Relaxed surfaces of CsTl3Cd6Te8 (P-3m1)

Miller indices refer to the conventional cell with roughly a = 9.4 Å, c = 8.3 Å. A slab's termination, or an adsorbate's site, needn't be the most stable one. Unless it was free, the lattice is the bulk crystal's, which may come from another functional.

A (01-11) slab (24 Cd, 4 Cs, 32 Te and 12 Tl atoms), relaxed in r2SCAN+rVV10:
72
Lattice="9.2283 0 0 0 23.313 0 0 0 28.0156" pbc="T T F"
Cs 0 23.251 8.144
Tl 0 11.942 8.308
Te 2.519 2.758 8.864
Te 6.71 2.758 8.864
Te 1.985 14.472 8.887
Te 7.243 14.472 8.887
Cd 4.614 15.152 9.023
Cd 0 3.797 9.116
Te 4.614 17.836 10.133
Te 0 6.413 10.28
Te 4.614 6.611 10.527
Te 0 18.318 10.552
Cd 2.43 4.902 10.878
Cd 6.799 4.902 10.878
Cd 2.158 16.572 10.941
Cd 7.07 16.572 10.941
Cd 2.42 1.331 11.31
Cd 6.808 1.331 11.31
Tl 2.48 8.93 11.264
Tl 6.748 8.93 11.264
Cd 2.227 13.032 11.335
Cd 7.001 13.032 11.335
Tl 2.17 20.552 11.402
Tl 7.059 20.552 11.402
Te 4.614 22.884 11.444
Te 0 11.282 11.515
Te 4.614 11.586 11.884
Te 0 23.157 11.889
Te 2.452 3.403 13.337
Te 6.777 3.403 13.337
Te 2.128 15.09 13.408
Te 7.1 15.09 13.408
Cd 4.614 13.738 13.798
Cd 0 1.98 13.869
Tl 4.614 6.139 13.954
Cs 4.614 17.868 13.959
Cs 0 6.143 14.057
Tl 0 17.872 14.062
Cd 4.614 22.031 14.147
Cd 0 10.272 14.217
Te 2.486 8.921 14.607
Te 6.742 8.921 14.607
Te 2.162 20.608 14.678
Te 7.066 20.608 14.678
Te 4.614 0.853 16.127
Te 0 12.425 16.132
Te 4.614 12.729 16.5
Te 0 1.127 16.572
Tl 2.444 3.458 16.614
Tl 6.784 3.458 16.614
Cd 2.387 10.978 16.681
Cd 6.841 10.978 16.681
Cd 2.194 22.68 16.706
Cd 7.034 22.68 16.706
Tl 2.134 15.081 16.751
Tl 7.094 15.081 16.751
Cd 2.456 7.439 17.075
Cd 6.773 7.439 17.075
Cd 2.185 19.109 17.138
Cd 7.044 19.109 17.138
Te 4.614 5.693 17.464
Te 0 17.4 17.489
Te 4.614 17.597 17.736
Te 0 6.175 17.882
Cd 4.614 20.214 18.899
Cd 0 8.859 18.993
Te 2.629 9.539 19.128
Te 6.599 9.539 19.128
Te 2.095 21.252 19.152
Te 7.133 21.252 19.152
Tl 4.614 12.069 19.708
Cs 4.614 0.76 19.871

A (01-11) slab (12 Cd, 2 Cs, 16 Te and 6 Tl atoms), relaxed in r2SCAN+rVV10 with the first 10 atoms held:
36
Lattice="9.2283 0 0 -4.6141 11.6565 0 0 0 27.8207" pbc="T T F"
Te 4.614 11.475 11.961
Te 2.485 3.408 13.37
Te 6.743 3.408 13.37
Cd 0 2.065 13.813
Cs 0 6.177 14.008
Tl 4.614 6.177 14.008
Cd 0 10.289 14.203
Te -2.485 8.947 14.646
Te 2.485 8.947 14.646
Te 4.614 0.879 16.055
Tl 4.614 0.208 8.32
Cs 4.614 11.282 8.302
Te 2.517 2.599 8.841
Te 6.711 2.599 8.841
Cd 0 3.647 9.108
Te 0 6.224 10.151
Te 4.614 6.56 10.234
Cd 2.485 4.893 10.95
Cd 6.743 4.893 10.95
Cd 2.404 1.322 11.431
Cd 6.824 1.322 11.431
Te 0 11.2 11.427
Tl -2.522 8.835 11.465
Tl 2.522 8.835 11.465
Te 0 1.08 16.444
Cd -2.331 11.086 16.783
Cd 2.331 11.086 16.783
Tl 2.297 3.441 16.986
Tl 6.931 3.441 16.986
Te 4.614 5.692 17.18
Cd -2.421 7.445 17.165
Cd 2.421 7.445 17.165
Te 0 5.993 17.764
Cd 0 8.846 18.976
Te -2.605 9.533 19.089
Te 2.605 9.533 19.089

A (02-21) slab (18 Cd, 3 Cs, 24 Te and 9 Tl atoms), relaxed in r2SCAN+rVV10 with the first 18 atoms held:
54
Lattice="9.2283 0 0 -4.6141 18.7586 0 0 0 25.7904" pbc="T T F"
Cd 4.614 8.242 11.805
Cd -2.319 17.612 11.823
Cd 2.319 17.612 11.823
Te 2.129 7.103 12.643
Te 7.099 7.103 12.643
Te 4.614 16.08 12.567
Tl 0 4.272 12.895
Cs 4.614 4.272 12.895
Te 4.614 10.952 12.869
Tl -2.307 13.651 12.895
Tl 2.307 13.651 12.895
Te 0 16.351 12.921
Te 2.129 1.441 13.148
Te 7.099 1.441 13.148
Te 0 11.223 13.224
Cd 4.614 0.302 13.985
Cd -2.295 9.69 13.967
Cd 2.295 9.69 13.967
Cs -0.014 15.513 8.375
Te 4.621 8.438 8.901
Cd 4.612 0.591 9.017
Te 0.023 8.952 9.041
Te -2.545 18.328 9.09
Te 2.538 18.319 9.088
Cd 2.56 10.234 9.177
Cd 6.71 10.207 9.161
Te 4.609 3.407 9.278
Tl 4.623 15.252 9.383
Te -0.007 3.716 9.46
Tl 2.053 6.203 9.45
Tl 7.23 6.24 9.452
Te -2.369 12.906 9.492
Te 2.353 12.928 9.498
Cd 2.178 2.216 10.367
Cd 7.039 2.214 10.367
Cd -0.003 11.708 10.435
Cd 2.189 6.33 15.424
Cd 7.051 6.327 15.423
Cd 4.617 15.594 15.355
Tl 1.999 2.304 16.339
Tl 7.175 2.341 16.34
Te 0.007 4.828 16.331
Te -2.245 14.396 16.298
Te 2.261 14.374 16.292
Tl -0.009 12.051 16.407
Te 4.62 5.137 16.512
Cd -2.096 17.096 16.629
Cd 2.054 17.068 16.613
Te -2.069 8.975 16.7
Te 2.076 8.983 16.702
Te 4.591 18.35 16.749
Cd 4.616 7.953 16.774
Te 4.607 0.106 16.89
Cs 4.628 11.789 17.415

A (01-12) slab (18 Cd, 3 Cs, 24 Te and 9 Tl atoms), relaxed in r2SCAN+rVV10 with the first 28 atoms held:
54
Lattice="9.2283 0 0 0 18.0966 0 0 0 31.3696" pbc="T T F"
Te 4.614 5.367 12.619
Te 2.129 13.455 13.432
Te 7.099 13.455 13.432
Cd 4.614 14.869 13.444
Tl 2.307 7.508 13.811
Tl 6.921 7.508 13.811
Cd 0 0.148 14.178
Te 2.485 1.561 14.191
Te 6.743 1.561 14.191
Te 0 9.649 15.004
Cd 2.295 11.322 15.327
Cd 6.933 11.322 15.327
Te 4.614 9.654 15.45
Cs 0 3.979 15.685
Tl 4.614 3.979 15.685
Te 4.614 16.4 15.92
Cd 2.295 14.733 16.042
Cd 6.933 14.733 16.042
Te 0 16.405 16.366
Te 2.485 6.396 17.179
Te 6.743 6.396 17.179
Cd 0 7.81 17.191
Tl 2.307 0.449 17.559
Tl 6.921 0.449 17.559
Cd 4.614 11.185 17.926
Te 2.129 12.599 17.938
Te 7.099 12.599 17.938
Te 4.614 2.59 18.751
Cs 9.101 18.038 8.233
Te 2.445 2.302 9.719
Te 6.614 2.319 9.746
Cd 9.156 3.166 10.328
Tl 1.702 14.592 10.582
Te 4.467 16.44 11.043
Cd 2.382 0.164 11.629
Cd 6.527 0.186 11.648
Te 9.068 16.817 11.708
Cs 4.694 11.063 11.943
Te 9.224 5.377 12.161
Cd 2.413 3.704 12.302
Cd 6.811 3.72 12.329
Cd 2.406 4.242 19.031
Cd 6.814 4.236 19.02
Tl 9.125 14.658 19.177
Te 9.218 2.738 19.398
Te 9.112 9.152 19.728
Cd 2.34 7.704 19.783
Cd 6.648 7.717 19.765
Te 4.485 9.535 20.262
Tl 1.755 11.375 20.888
Cd 9.17 5.017 21.295
Te 6.533 5.564 21.64
Te 2.573 5.548 21.66
Tl 4.557 7.731 23.015

A (0001) slab (24 Cd, 4 Cs, 32 Te and 12 Tl atoms), relaxed in r2SCAN+rVV10 with the first 36 atoms held:
72
Lattice="9.2283 0 0 0 15.9838 0 0 0 33.351" pbc="T T F"
Cd 0 2.677 13.548
Cd 2.295 6.653 13.548
Cd 6.933 6.653 13.548
Cd 4.614 10.669 13.548
Cd 2.319 14.645 13.548
Cd 6.91 14.645 13.548
Te 2.485 1.435 14.222
Te 6.743 1.435 14.222
Te 4.614 5.123 14.222
Te 2.129 9.427 14.222
Te 7.099 9.427 14.222
Te 0 13.115 14.222
Te 0 5.328 14.618
Te 4.614 13.32 14.618
Cs 0 0 16.675
Tl 4.614 0 16.675
Tl 2.307 3.996 16.675
Tl 6.921 3.996 16.675
Tl 0 7.992 16.675
Cs 4.614 7.992 16.675
Tl 2.307 11.988 16.675
Tl 6.921 11.988 16.675
Te 4.614 2.664 18.733
Te 0 10.656 18.733
Te 0 2.869 19.129
Te 2.129 6.557 19.129
Te 7.099 6.557 19.129
Te 4.614 10.861 19.129
Te 2.485 14.549 19.129
Te 6.743 14.549 19.129
Cd 2.319 1.339 19.803
Cd 6.91 1.339 19.803
Cd 4.614 5.314 19.803
Cd 2.295 9.331 19.803
Cd 6.933 9.331 19.803
Cd 0 13.306 19.803
Cs 0 0.394 8.191
Tl 2.62 12.135 8.711
Tl 6.609 12.135 8.711
Tl 4.614 15.671 8.733
Te 4.614 2.65 9.951
Te 0 10.588 9.993
Te 2.277 14.689 10.646
Te 6.951 14.689 10.646
Te 0 3.01 10.693
Te 2.06 6.443 10.692
Te 7.168 6.443 10.692
Te 4.614 10.667 10.675
Cd 4.614 5.468 11.179
Cd 2.207 9.132 11.294
Cd 7.022 9.132 11.294
Cd 2.399 1.669 11.368
Cd 6.829 1.669 11.368
Cd 0 13.003 11.394
Cd 2.063 6.603 21.996
Cd 7.165 6.603 21.996
Cd 4.614 10.89 22.014
Cd 0 2.566 22.053
Cd 2.509 14.452 22.088
Cd 6.719 14.452 22.088
Te 0 13.248 22.647
Te 2.456 1.297 22.659
Te 6.773 1.297 22.659
Te 4.614 5.311 22.706
Te 2.216 9.358 22.676
Te 7.012 9.358 22.676
Te 0 5.191 23.365
Te 4.614 13.245 23.47
Tl 0 10.757 24.483
Tl 2.677 3.588 24.659
Tl 6.551 3.588 24.659
Cs 4.614 8.148 25.176
